Relaxed structures: Fm-3m ThN(100) on Pnma Ca2Sn(001)

6 cells of ThN(100) on 2 of Ca2Sn(001), with [001] along [010]; the film is strained by +2.1% and −2.3% in the plane and +0.4% along its normal. The learned potential PET-MAD placed the film on the substrate, for up to three pairs of terminations. DFT then relaxed up to 6 Å on each side of the interface, with the rest of the substrate held and the rest of the film rigid, and the same atoms of each slab alone.

The interface (40 Ca, 30 N, 20 Sn and 30 Th atoms), relaxed in r2SCAN+rVV10:
120
Lattice="5.0405 0 0 0 15.8144 0 0 0 48" pbc="T T F"
Ca 3.78 3.78 6.56
Ca 3.78 11.687 6.56
Sn 1.26 2.051 7.124
Sn 1.26 9.958 7.124
Ca 1.252 6.814 7.256
Ca 1.252 14.721 7.256
Ca 3.779 1.148 8.721
Ca 3.779 9.055 8.721
Sn 3.775 5.927 9.024
Sn 3.775 13.834 9.024
Ca 1.26 3.787 9.806
Ca 1.26 11.694 9.806
Ca 1.263 7.76 11.014
Ca 1.263 15.667 11.014
Sn 3.78 1.98 11.758
Sn 3.78 9.887 11.758
Ca 3.78 5.196 12.123
Ca 3.78 13.103 12.123
Ca 1.26 2.712 13.476
Ca 1.26 10.619 13.476
Sn 1.26 5.927 13.841
Sn 1.26 13.834 13.841
Ca 3.78 0.179 14.551
Ca 3.78 8.086 14.551
Ca 3.78 4.132 15.814
Ca 3.78 12.04 15.814
Sn 1.26 1.973 16.524
Sn 1.26 9.881 16.524
Ca 1.26 6.665 16.889
Ca 1.26 14.573 16.889
Ca 3.78 1.242 18.242
Ca 3.78 9.149 18.242
Sn 3.78 5.934 18.607
Sn 3.78 13.841 18.607
Ca 1.26 3.775 19.316
Ca 1.26 11.682 19.316
Ca 1.26 7.728 20.58
Ca 1.26 15.636 20.58
Sn 3.78 1.98 21.29
Sn 3.78 9.887 21.29
Ca 3.78 5.196 21.655
Ca 3.78 13.103 21.655
Ca 1.26 2.712 23.008
Ca 1.26 10.619 23.008
Sn 1.26 5.927 23.373
Sn 1.26 13.834 23.373
Ca 3.78 0.125 24.041
Ca 3.78 8.106 24.098
Ca 3.78 4.111 25.187
Ca 3.78 11.989 25.397
Sn 1.26 1.689 25.878
Sn 1.26 9.956 26.105
Ca 1.26 6.869 26.422
Ca 1.26 14.408 26.616
Ca 3.781 1.08 27.73
Sn 3.781 5.794 27.976
Ca 1.26 3.853 28.069
Ca 3.78 9.021 28.105
Sn 3.78 13.699 28.59
Ca 1.26 11.597 28.837
Th 3.779 6.082 31.361
Th 1.259 8.76 31.425
N 1.259 11.445 31.357
Th 1.258 14.075 31.384
Th 3.779 0.798 31.477
Th 1.259 3.513 31.544
Th 3.779 11.428 31.462
N 3.779 8.584 31.564
N 1.26 0.671 31.723
N 1.26 6.061 31.677
N 3.779 3.634 31.773
N 3.781 14.232 31.796
N 3.779 0.85 33.88
N 1.259 3.474 33.875
N 3.779 6.134 33.891
N 1.259 8.728 33.866
N 1.259 14.023 33.904
Th 1.259 11.371 34.025
N 3.779 11.371 34.005
Th 1.259 0.848 34.127
Th 3.779 3.464 34.138
Th 1.259 6.136 34.111
Th 3.779 8.78 34.051
Th 3.779 13.99 34.113
N 1.258 0.84 36.632
Th 3.78 0.841 36.631
Th 1.26 3.476 36.631
N 3.778 3.475 36.632
N 1.258 6.111 36.632
Th 3.78 6.112 36.631
Th 1.26 8.748 36.631
N 3.778 8.747 36.632
N 1.258 11.383 36.632
Th 3.78 11.383 36.631
Th 1.26 14.019 36.631
N 3.778 14.018 36.632
Th 1.262 0.837 39.139
Th 3.782 3.473 39.139
Th 1.262 6.109 39.139
Th 3.782 8.744 39.139
Th 1.262 11.38 39.139
Th 3.782 14.016 39.139
N 3.781 0.839 39.283
N 1.261 3.475 39.283
N 3.781 6.11 39.283
N 1.261 8.746 39.283
N 3.781 11.382 39.283
N 1.261 14.018 39.283
N 1.261 0.842 41.59
N 3.781 3.478 41.59
N 1.261 6.114 41.59
N 3.781 8.75 41.59
N 1.261 11.385 41.59
N 3.781 14.021 41.59
Th 3.784 0.835 41.666
Th 1.264 3.47 41.666
Th 3.784 6.106 41.666
Th 1.264 8.742 41.666
Th 3.784 11.377 41.666
Th 1.264 14.013 41.666

The strained slab of Fm-3m ThN(100) alone (30 N and 30 Th atoms), relaxed in r2SCAN+rVV10:
60
Lattice="5.0405 0 0 0 15.8144 0 0 0 24" pbc="T T F"
N 1.256 0.671 6.906
Th 3.776 0.655 6.92
Th 1.256 3.291 6.921
N 3.776 3.306 6.905
N 1.256 5.943 6.905
Th 3.776 5.926 6.921
Th 1.256 8.562 6.92
N 3.776 8.579 6.906
N 1.256 11.214 6.906
Th 3.776 11.198 6.92
Th 1.256 13.834 6.92
N 3.776 13.85 6.906
N 3.776 0.658 9.341
N 1.256 3.294 9.342
N 3.776 5.93 9.342
N 1.256 8.566 9.34
N 3.776 11.201 9.34
N 1.256 13.837 9.341
Th 1.256 0.659 9.476
Th 3.776 3.294 9.475
Th 1.256 5.93 9.475
Th 3.776 8.566 9.476
Th 1.256 11.201 9.476
Th 3.776 13.837 9.476
N 1.254 0.658 11.999
Th 3.776 0.658 11.999
Th 1.256 3.294 11.999
N 3.775 3.293 11.999
N 1.254 5.929 11.999
Th 3.776 5.93 11.999
Th 1.256 8.566 11.999
N 3.775 8.565 11.999
N 1.254 11.201 11.999
Th 3.776 11.201 11.999
Th 1.256 13.837 11.999
N 3.775 13.836 11.999
Th 1.258 0.655 14.507
Th 3.778 3.291 14.507
Th 1.258 5.927 14.507
Th 3.778 8.562 14.507
Th 1.258 11.198 14.507
Th 3.778 13.834 14.507
N 3.778 0.657 14.651
N 1.258 3.293 14.651
N 3.778 5.928 14.651
N 1.258 8.564 14.651
N 3.778 11.2 14.651
N 1.258 13.835 14.651
N 1.257 0.66 16.958
Th 3.781 0.652 17.033
Th 1.26 3.288 17.033
N 3.777 3.296 16.958
N 1.257 5.932 16.958
Th 3.781 5.924 17.033
Th 1.26 8.56 17.033
N 3.777 8.568 16.958
N 1.257 11.203 16.958
Th 3.781 11.195 17.033
Th 1.26 13.831 17.033
N 3.777 13.839 16.958
